Relaxed structures from a DFT study of Re on Au's site at the coherent twin boundary on (111) in Au (Fm-3m)

They can include metastable forms and reference structures, such as a clean host or a free molecule. Learned potentials proposed many of the starting structures, and made any amorphous part.

A guest at one site (Au167Re, net moment 2.5 μB), relaxed in r2SCAN:
168
Lattice="8.7494 -5.0515 0 0 10.1029 0 0 0 33.4003" pbc="T T T"
Au 5.844 -3.374 2.371
Au 1.46 -0.843 2.357
Au 4.378 -0.843 2.35
Au 7.291 -0.838 2.35
Au 0 1.686 2.357
Au 2.906 1.678 2.371
Au 5.83 1.682 2.35
Au 1.459 4.213 2.35
Au 4.371 4.208 2.35
Au 7.29 4.209 2.357
Au 0 6.748 2.371
Au 2.919 6.733 2.35
Au 2.945 -1.7 4.721
Au 5.847 -1.687 4.741
Au 4.365 0.831 4.741
Au 7.287 0.855 4.741
Au 0 3.4 4.721
Au 2.903 3.365 4.741
Au 5.805 3.351 4.721
Au 1.463 5.907 4.741
Au 4.384 5.883 4.741
Au 7.314 -4.223 4.765
Au 1.435 0.829 4.765
Au 0 8.445 4.765
Au 7.32 -2.559 7.128
Au 4.381 -2.529 7.128
Re 0 0 7.128
Au 2.873 -0.009 7.128
Au 5.833 0 7.128
Au 1.429 2.493 7.128
Au 4.368 2.522 7.128
Au 7.305 2.568 7.128
Au 5.876 5.043 7.128
Au 0 5.059 7.128
Au 2.916 5.051 7.128
Au 1.444 7.619 7.128
Au 7.314 -4.223 9.492
Au 2.945 -1.7 9.536
Au 5.847 -1.687 9.515
Au 1.435 0.829 9.492
Au 4.365 0.831 9.515
Au 7.287 0.855 9.515
Au 0 3.4 9.536
Au 2.903 3.365 9.515
Au 5.805 3.351 9.536
Au 1.463 5.907 9.515
Au 4.384 5.883 9.515
Au 0 8.445 9.492
Au 5.844 -3.374 11.886
Au 1.46 -0.843 11.899
Au 4.378 -0.843 11.906
Au 7.291 -0.838 11.906
Au 0 1.686 11.899
Au 2.906 1.678 11.886
Au 5.83 1.682 11.906
Au 1.459 4.213 11.906
Au 4.371 4.208 11.906
Au 7.29 4.209 11.899
Au 0 6.748 11.886
Au 2.919 6.733 11.906
Au 4.377 -2.527 14.285
Au 7.291 -2.526 14.282
Au 0 0 14.282
Au 2.917 0 14.282
Au 5.833 0 14.286
Au 1.459 2.526 14.282
Au 4.373 2.525 14.285
Au 7.291 2.525 14.282
Au 0 5.054 14.285
Au 2.916 5.051 14.286
Au 5.833 5.052 14.282
Au 1.458 7.577 14.282
Au 7.292 -4.21 16.665
Au 2.915 -1.683 16.667
Au 5.833 -1.684 16.667
Au 1.458 0.842 16.665
Au 4.374 0.842 16.667
Au 7.291 0.842 16.667
Au 0 3.366 16.667
Au 2.916 3.367 16.667
Au 5.834 3.368 16.667
Au 1.458 5.894 16.667
Au 4.375 5.893 16.667
Au 0 8.42 16.665
Au 5.833 -3.368 19.05
Au 1.457 -0.841 19.051
Au 4.375 -0.843 19.05
Au 7.292 -0.842 19.05
Au 0 1.683 19.051
Au 2.916 1.684 19.05
Au 5.832 1.684 19.05
Au 1.457 4.21 19.05
Au 4.375 4.209 19.05
Au 7.292 4.21 19.051
Au 0 6.736 19.05
Au 2.917 6.736 19.05
Au 4.376 -2.526 21.435
Au 7.291 -2.525 21.433
Au 0 0 21.435
Au 2.917 0 21.433
Au 5.833 0 21.432
Au 1.458 2.526 21.433
Au 4.374 2.525 21.435
Au 7.291 2.526 21.433
Au 0 5.052 21.435
Au 2.916 5.051 21.432
Au 5.832 5.051 21.433
Au 1.459 7.577 21.433
Au 7.291 -4.21 23.828
Au 2.916 -1.684 23.828
Au 5.834 -1.683 23.828
Au 1.458 0.842 23.828
Au 4.375 0.841 23.828
Au 7.29 0.842 23.828
Au 0 3.367 23.828
Au 2.916 3.368 23.828
Au 5.833 3.368 23.828
Au 1.459 5.894 23.828
Au 4.375 5.892 23.828
Au 0 8.419 23.828
Au 4.376 -2.526 26.221
Au 7.291 -2.525 26.224
Au 0 0 26.221
Au 2.917 0 26.224
Au 5.833 0 26.225
Au 1.458 2.526 26.224
Au 4.374 2.525 26.221
Au 7.291 2.526 26.224
Au 0 5.052 26.221
Au 2.916 5.051 26.225
Au 5.832 5.051 26.224
Au 1.459 7.577 26.224
Au 5.833 -3.368 28.607
Au 1.457 -0.841 28.606
Au 4.375 -0.843 28.607
Au 7.292 -0.842 28.607
Au 0 1.683 28.606
Au 2.916 1.684 28.607
Au 5.832 1.684 28.607
Au 1.457 4.21 28.607
Au 4.375 4.209 28.607
Au 7.292 4.21 28.606
Au 0 6.736 28.607
Au 2.917 6.736 28.607
Au 7.292 -4.21 30.992
Au 2.915 -1.683 30.99
Au 5.833 -1.684 30.99
Au 1.458 0.842 30.992
Au 4.374 0.842 30.99
Au 7.291 0.842 30.99
Au 0 3.366 30.99
Au 2.916 3.367 30.99
Au 5.834 3.368 30.99
Au 1.458 5.894 30.99
Au 4.375 5.893 30.99
Au 0 8.42 30.992
Au 4.377 -2.527 33.372
Au 7.291 -2.526 33.375
Au 0 0 33.375
Au 2.917 0 33.375
Au 5.833 0 33.371
Au 1.459 2.526 33.375
Au 4.373 2.525 33.372
Au 7.291 2.525 33.375
Au 0 5.054 33.372
Au 2.916 5.051 33.371
Au 5.833 5.052 33.375
Au 1.458 7.577 33.375

A guest at one site (Au167Re, net moment 2.4 μB), relaxed in r2SCAN:
168
Lattice="8.7494 -5.0515 0 0 10.1029 0 0 0 33.4003" pbc="T T T"
Au 4.407 -0.861 2.336
Au 1.458 4.247 2.336
Au 7.259 4.191 2.336
Au 1.458 -0.818 2.387
Au 7.308 -0.844 2.359
Au 0.021 1.672 2.387
Au 2.895 1.672 2.387
Au 5.823 1.67 2.359
Au 8.743 1.699 2.359
Au 4.358 4.207 2.359
Au 5.843 6.722 2.359
Au 2.923 6.751 2.359
Au 7.331 -4.21 4.735
Au 5.833 -1.684 4.734
Au 2.897 -1.649 4.735
Re 1.458 0.842 4.728
Au 4.334 0.841 4.735
Au 7.291 0.842 4.735
Au 0.021 3.333 4.735
Au 2.896 3.333 4.735
Au 5.833 3.367 4.734
Au 1.458 5.894 4.734
Au 4.375 5.893 4.735
Au 0.02 8.454 4.735
Au 7.254 -2.504 7.144
Au 0.027 0.016 7.09
Au 2.889 0.016 7.09
Au 5.819 0.013 7.121
Au 8.745 -0.018 7.121
Au 1.458 2.494 7.09
Au 4.412 2.547 7.144
Au 7.309 2.531 7.121
Au 2.921 5.033 7.121
Au 5.846 5.065 7.121
Au 1.458 7.535 7.144
Au 4.357 7.582 7.121
Au 2.918 -1.678 9.512
Au 5.83 -1.682 9.523
Au 1.458 0.842 9.515
Au 4.371 0.837 9.512
Au 7.291 0.842 9.514
Au 0.006 3.366 9.512
Au 2.91 3.366 9.512
Au 5.836 3.369 9.523
Au 8.747 3.374 9.512
Au 1.458 5.89 9.523
Au 4.375 5.893 9.514
Au 7.295 5.889 9.512
Au 5.831 -3.367 11.899
Au 1.458 -0.843 11.897
Au 4.373 -0.841 11.903
Au 7.29 -0.841 11.899
Au -0.001 1.684 11.897
Au 2.917 1.684 11.897
Au 5.834 1.684 11.899
Au 1.458 4.208 11.903
Au 4.376 4.211 11.899
Au 7.292 4.21 11.903
Au 0 6.734 11.899
Au 2.917 6.734 11.899
Au 7.292 -2.526 14.281
Au 0 0 14.283
Au 2.916 0 14.283
Au 5.832 0.002 14.285
Au 8.748 -0.002 14.285
Au 1.458 2.525 14.283
Au 4.374 2.526 14.281
Au 7.294 2.525 14.285
Au 2.918 5.049 14.285
Au 5.834 5.054 14.285
Au 1.458 7.578 14.281
Au 4.372 7.577 14.285
Au 7.292 -4.209 16.669
Au 2.916 -1.683 16.669
Au 5.833 -1.684 16.664
Au 1.458 0.842 16.666
Au 4.374 0.842 16.669
Au 7.291 0.842 16.669
Au 0 3.367 16.669
Au 2.916 3.367 16.669
Au 5.833 3.368 16.664
Au 1.458 5.894 16.664
Au 4.375 5.893 16.669
Au 0.001 8.42 16.669
Au 5.833 -3.366 19.051
Au 1.458 -0.841 19.052
Au 4.375 -0.842 19.051
Au 7.29 -0.843 19.051
Au 0.001 1.683 19.052
Au 2.916 1.683 19.052
Au 5.833 1.685 19.051
Au 1.458 4.21 19.051
Au 4.376 4.209 19.051
Au 7.291 4.209 19.051
Au 0.001 6.735 19.051
Au 2.915 6.735 19.051
Au 7.292 -2.526 21.435
Au -0.001 0 21.436
Au 2.917 0 21.436
Au 5.833 0.001 21.435
Au 8.748 0 21.435
Au 1.458 2.527 21.436
Au 4.374 2.525 21.435
Au 7.292 2.525 21.435
Au 2.917 5.051 21.435
Au 5.833 5.052 21.435
Au 1.458 7.578 21.435
Au 4.374 7.577 21.435
Au 7.291 -4.209 23.831
Au 2.917 -1.684 23.831
Au 5.833 -1.684 23.828
Au 1.458 0.842 23.828
Au 4.375 0.842 23.831
Au 7.291 0.842 23.833
Au 0 3.368 23.831
Au 2.917 3.368 23.831
Au 5.833 3.368 23.828
Au 1.458 5.894 23.828
Au 4.375 5.893 23.833
Au 0 8.419 23.831
Au 4.376 -2.525 26.225
Au 7.292 -2.526 26.225
Au 0.001 0.001 26.225
Au 2.915 0.001 26.225
Au 5.833 -0.001 26.225
Au 1.458 2.525 26.225
Au 4.374 2.525 26.225
Au 7.29 2.527 26.225
Au 0.001 5.052 26.225
Au 2.915 5.052 26.225
Au 5.833 5.05 26.225
Au 1.458 7.578 26.225
Au 5.834 -3.369 28.607
Au 1.458 -0.841 28.611
Au 4.374 -0.841 28.609
Au 7.292 -0.842 28.607
Au 0.001 1.683 28.611
Au 2.916 1.683 28.611
Au 5.832 1.683 28.607
Au 1.458 4.209 28.609
Au 4.373 4.209 28.607
Au 7.292 4.21 28.609
Au 0 6.737 28.607
Au 2.917 6.737 28.607
Au 7.292 -4.209 30.995
Au 2.916 -1.683 30.995
Au 5.836 -1.685 30.99
Au 1.458 0.842 30.996
Au 4.374 0.842 30.995
Au 7.291 0.842 30.986
Au 0 3.367 30.995
Au 2.916 3.367 30.995
Au 5.83 3.366 30.99
Au 1.458 5.897 30.99
Au 4.375 5.893 30.986
Au 0.001 8.42 30.995
Au 7.302 -2.532 33.39
Au 2.918 -0.001 33.381
Au 5.838 -0.002 33.366
Au 8.748 0.005 33.366
Au 1.458 2.527 33.381
Au 4.364 2.52 33.39
Au 7.287 2.522 33.366
Au 5.828 5.05 33.366
Au 2.918 5.057 33.366
Au 8.748 5.051 33.381
Au 1.458 7.59 33.39
Au 4.379 7.574 33.366

A guest at one site (Au167Re, net moment 2.3 μB), relaxed in r2SCAN:
168
Lattice="8.7494 -5.0515 0 0 10.1029 0 0 0 33.4003" pbc="T T T"
Au 2.916 0.025 0.007
Au 1.48 2.513 0.007
Au 4.353 2.513 0.007
Au 5.833 -3.368 2.352
Au 1.478 -0.808 2.352
Au 4.355 -0.808 2.352
Au 7.291 -0.842 2.352
Au 0.04 1.684 2.352
Re 2.916 1.684 2.352
Au 5.793 1.684 2.352
Au 1.478 4.175 2.352
Au 4.355 4.175 2.352
Au 7.291 4.21 2.352
Au 0 6.735 2.352
Au 2.916 6.735 2.352
Au 7.301 -4.196 4.727
Au 5.816 -1.682 4.727
Au 1.48 0.855 4.696
Au 4.353 0.855 4.696
Au 7.281 0.856 4.727
Au 2.916 3.342 4.696
Au 1.451 5.878 4.727
Au 4.382 5.878 4.727
Au 0.017 8.421 4.727
Au 8.717 -1.665 4.751
Au 5.866 3.387 4.751
Au 2.916 8.381 4.751
Au 7.286 -2.522 7.132
Au 0.012 0.007 7.104
Au 2.916 -0.001 7.115
Au 5.821 0.007 7.104
Au 8.743 0.003 7.132
Au 1.458 2.526 7.115
Au 4.375 2.526 7.115
Au 7.296 2.53 7.132
Au 2.916 5.037 7.104
Au 5.839 5.054 7.132
Au 1.459 7.571 7.132
Au 4.374 7.571 7.132
Au 2.916 -1.684 9.52
Au 5.835 -1.683 9.517
Au 1.459 0.842 9.511
Au 4.374 0.842 9.511
Au 7.291 0.84 9.517
Au 0 3.368 9.52
Au 2.916 3.367 9.511
Au 5.833 3.368 9.52
Au 8.748 3.369 9.517
Au 1.46 5.894 9.517
Au 4.373 5.894 9.517
Au 7.291 5.891 9.517
Au 5.833 -3.368 11.906
Au 1.458 -0.842 11.898
Au 4.375 -0.842 11.898
Au 7.291 -0.842 11.902
Au 0 1.683 11.898
Au 2.916 1.684 11.897
Au 5.833 1.683 11.898
Au 1.459 4.21 11.898
Au 4.374 4.21 11.898
Au 7.292 4.21 11.902
Au 0 6.735 11.906
Au 2.916 6.735 11.902
Au 4.374 -2.524 14.286
Au 7.293 -2.526 14.286
Au 0.001 0 14.284
Au 2.916 0.001 14.283
Au 5.832 0 14.284
Au 1.459 2.525 14.283
Au 4.374 2.525 14.283
Au 7.289 2.526 14.286
Au 0.001 5.05 14.286
Au 5.832 5.05 14.286
Au 2.916 5.05 14.284
Au 1.459 7.579 14.286
Au 7.291 -4.21 16.668
Au 2.916 -1.684 16.67
Au 5.833 -1.683 16.668
Au 1.459 0.842 16.668
Au 4.374 0.842 16.668
Au 7.291 0.841 16.668
Au 0 3.368 16.67
Au 2.916 3.367 16.668
Au 5.833 3.368 16.67
Au 1.459 5.893 16.668
Au 4.374 5.893 16.668
Au 0 8.42 16.668
Au 5.833 -3.368 19.053
Au 1.458 -0.842 19.053
Au 4.375 -0.842 19.053
Au 7.292 -0.842 19.053
Au 0 1.683 19.053
Au 2.916 1.684 19.052
Au 5.833 1.683 19.053
Au 1.459 4.21 19.053
Au 4.374 4.21 19.053
Au 7.291 4.209 19.053
Au 0 6.735 19.053
Au 2.916 6.736 19.053
Au 4.374 -2.525 21.437
Au 7.292 -2.526 21.437
Au -0.001 0 21.436
Au 2.916 0.001 21.435
Au 5.834 0 21.436
Au 1.459 2.525 21.435
Au 4.374 2.525 21.435
Au 7.291 2.526 21.437
Au 0 5.051 21.437
Au 2.916 5.052 21.436
Au 5.833 5.051 21.437
Au 1.458 7.578 21.437
Au 7.292 -4.211 23.831
Au 2.916 -1.684 23.832
Au 5.834 -1.683 23.831
Au 1.459 0.842 23.831
Au 4.374 0.842 23.831
Au 7.291 0.841 23.831
Au 0 3.367 23.832
Au 2.916 3.367 23.831
Au 5.833 3.367 23.832
Au 1.46 5.894 23.831
Au 4.373 5.894 23.831
Au -0.001 8.42 23.831
Au 4.375 -2.524 26.225
Au 7.292 -2.527 26.225
Au 0.001 0 26.227
Au 2.916 0.001 26.229
Au 5.832 0 26.227
Au 1.459 2.525 26.229
Au 4.374 2.525 26.229
Au 7.29 2.525 26.225
Au 0.001 5.051 26.225
Au 2.916 5.051 26.227
Au 5.832 5.051 26.225
Au 1.458 7.579 26.225
Au 5.833 -3.368 28.604
Au 1.459 -0.841 28.613
Au 4.374 -0.841 28.613
Au 7.294 -0.844 28.607
Au 0.002 1.684 28.613
Au 2.916 1.684 28.615
Au 5.831 1.684 28.613
Au 1.459 4.208 28.613
Au 4.374 4.208 28.613
Au 7.288 4.208 28.607
Au 0 6.735 28.604
Au 2.916 6.739 28.607
Au 2.916 -1.671 31.008
Au 5.837 -1.687 30.984
Au 1.458 0.842 31.001
Au 4.375 0.842 31.001
Au 7.296 0.84 30.984
Au 0.011 3.361 31.008
Au 2.916 3.368 31.001
Au 5.822 3.361 31.008
Au 8.745 3.364 30.984
Au 1.457 5.899 30.984
Au 4.376 5.899 30.984
Au 7.286 5.891 30.984
Au 4.381 -2.51 33.377
Au 7.301 -2.539 33.377
Au 5.866 -0.019 33.353
Au 7.281 2.512 33.377
Au 0.017 5.049 33.377
Au 5.816 5.049 33.377
Au 8.716 5.032 33.353
Au 2.916 5.09 33.353
Au 1.451 7.593 33.377

A guest at one site (Au167Re, net moment 2.3 μB), relaxed in r2SCAN:
168
Lattice="8.7494 -5.0515 0 0 10.1029 0 0 0 33.4003" pbc="T T T"
Au 7.284 -0.858 2.344
Au 1.436 -0.829 2.314
Au 4.364 -0.828 2.344
Au 0 1.659 2.314
Au 5.85 1.686 2.344
Au 1.465 4.194 2.344
Au 4.385 4.223 2.344
Au 7.313 4.222 2.314
Au 2.899 6.737 2.344
Au 5.8 -3.349 2.369
Au 2.949 1.703 2.369
Au 0 6.697 2.369
Au 7.29 -4.209 4.721
Au 2.905 -1.677 4.712
Au 5.829 -1.68 4.737
Au 1.459 0.842 4.721
Au 4.38 0.844 4.737
Au 7.29 0.836 4.737
Au 0 3.354 4.712
Au 2.921 3.371 4.737
Au 5.844 3.374 4.712
Au 1.459 5.888 4.737
Au 4.369 5.895 4.737
Au 0 8.418 4.721
Au 4.373 -2.525 7.125
Au 7.292 -2.526 7.12
Au 0 0 7.117
Au 2.916 -0.001 7.12
Au 5.833 0 7.129
Au 1.457 2.525 7.12
Au 4.376 2.527 7.125
Au 7.291 2.527 7.12
Au 0 5.05 7.125
Au 2.916 5.051 7.129
Au 5.834 5.05 7.12
Au 1.459 7.579 7.12
Au 7.291 -4.21 9.514
Au 2.916 -1.684 9.516
Au 5.834 -1.684 9.52
Au 1.458 0.842 9.514
Au 4.374 0.841 9.52
Au 7.291 0.843 9.52
Au 0 3.367 9.516
Au 2.915 3.367 9.52
Au 5.833 3.368 9.516
Au 1.458 5.895 9.52
Au 4.376 5.893 9.52
Au 0 8.419 9.514
Au 5.833 -3.368 11.901
Au 1.457 -0.841 11.9
Au 4.374 -0.843 11.902
Au 7.293 -0.842 11.902
Au 0 1.683 11.9
Au 2.916 1.684 11.901
Au 5.832 1.685 11.902
Au 1.456 4.209 11.902
Au 4.376 4.208 11.902
Au 7.292 4.21 11.9
Au 0 6.736 11.901
Au 2.917 6.737 11.902
Au 4.375 -2.526 14.289
Au 7.291 -2.525 14.285
Au 0 0 14.286
Au 2.917 0 14.285
Au 5.833 0 14.283
Au 1.458 2.526 14.285
Au 4.374 2.525 14.289
Au 7.291 2.526 14.285
Au 0 5.052 14.289
Au 2.916 5.051 14.283
Au 5.833 5.051 14.285
Au 1.458 7.577 14.285
Au 7.291 -4.21 16.669
Au 2.916 -1.683 16.67
Au 5.834 -1.683 16.67
Au 1.458 0.842 16.669
Au 4.375 0.84 16.67
Au 7.29 0.843 16.67
Au 0 3.367 16.67
Au 2.915 3.369 16.67
Au 5.833 3.368 16.67
Au 1.46 5.894 16.67
Au 4.375 5.892 16.67
Au 0 8.419 16.669
Au 5.832 -3.367 19.052
Au 1.457 -0.841 19.054
Au 4.374 -0.843 19.055
Au 7.292 -0.842 19.055
Au 0 1.683 19.054
Au 2.918 1.685 19.052
Au 5.832 1.685 19.055
Au 1.457 4.21 19.055
Au 4.375 4.209 19.055
Au 7.292 4.21 19.054
Au 0 6.734 19.052
Au 2.917 6.736 19.055
Au 4.375 -2.526 21.44
Au 7.291 -2.527 21.437
Au 0 0 21.44
Au 2.916 0 21.437
Au 5.833 0 21.437
Au 1.458 2.525 21.437
Au 4.374 2.526 21.44
Au 7.292 2.526 21.437
Au 0 5.052 21.44
Au 2.916 5.051 21.437
Au 5.834 5.052 21.437
Au 1.458 7.578 21.437
Au 7.292 -4.21 23.835
Au 2.916 -1.683 23.834
Au 5.833 -1.684 23.832
Au 1.457 0.841 23.835
Au 4.374 0.842 23.832
Au 7.291 0.842 23.832
Au 0 3.367 23.834
Au 2.916 3.367 23.832
Au 5.834 3.368 23.834
Au 1.458 5.894 23.832
Au 4.375 5.893 23.832
Au 0 8.42 23.835
Au 4.378 -2.528 26.226
Au 7.292 -2.527 26.23
Au 0 0 26.233
Au 2.915 0 26.23
Au 5.833 0 26.222
Au 1.458 2.524 26.23
Au 4.371 2.524 26.226
Au 7.292 2.527 26.23
Au 0 5.055 26.226
Au 2.916 5.051 26.222
Au 5.834 5.052 26.23
Au 1.457 7.578 26.23
Au 5.844 -3.374 28.626
Au 1.459 -0.842 28.618
Au 4.38 -0.844 28.602
Au 7.29 -0.836 28.602
Au 0 1.685 28.618
Au 2.905 1.677 28.626
Au 5.829 1.68 28.602
Au 1.459 4.215 28.602
Au 4.369 4.208 28.602
Au 7.29 4.209 28.618
Au 0 6.748 28.626
Au 2.921 6.732 28.602
Au 7.313 -4.222 31.026
Au 2.949 -1.703 30.971
Au 5.85 -1.686 30.995
Au 1.436 0.829 31.026
Au 4.364 0.828 30.995
Au 7.284 0.858 30.995
Au 5.8 3.349 30.971
Au 0 3.406 30.971
Au 2.899 3.366 30.995
Au 1.465 5.909 30.995
Au 4.385 5.88 30.995
Au 0 8.444 31.026
Au 7.311 -2.56 33.37
Au 4.375 -2.526 33.37
Re 0 0 33.37
Au 2.877 0 33.37
Au 5.833 0 33.369
Au 1.438 2.491 33.37
Au 4.375 2.526 33.37
Au 7.311 2.56 33.37
Au 0 5.052 33.37
Au 2.916 5.051 33.369
Au 5.873 5.051 33.37
Au 1.438 7.612 33.37
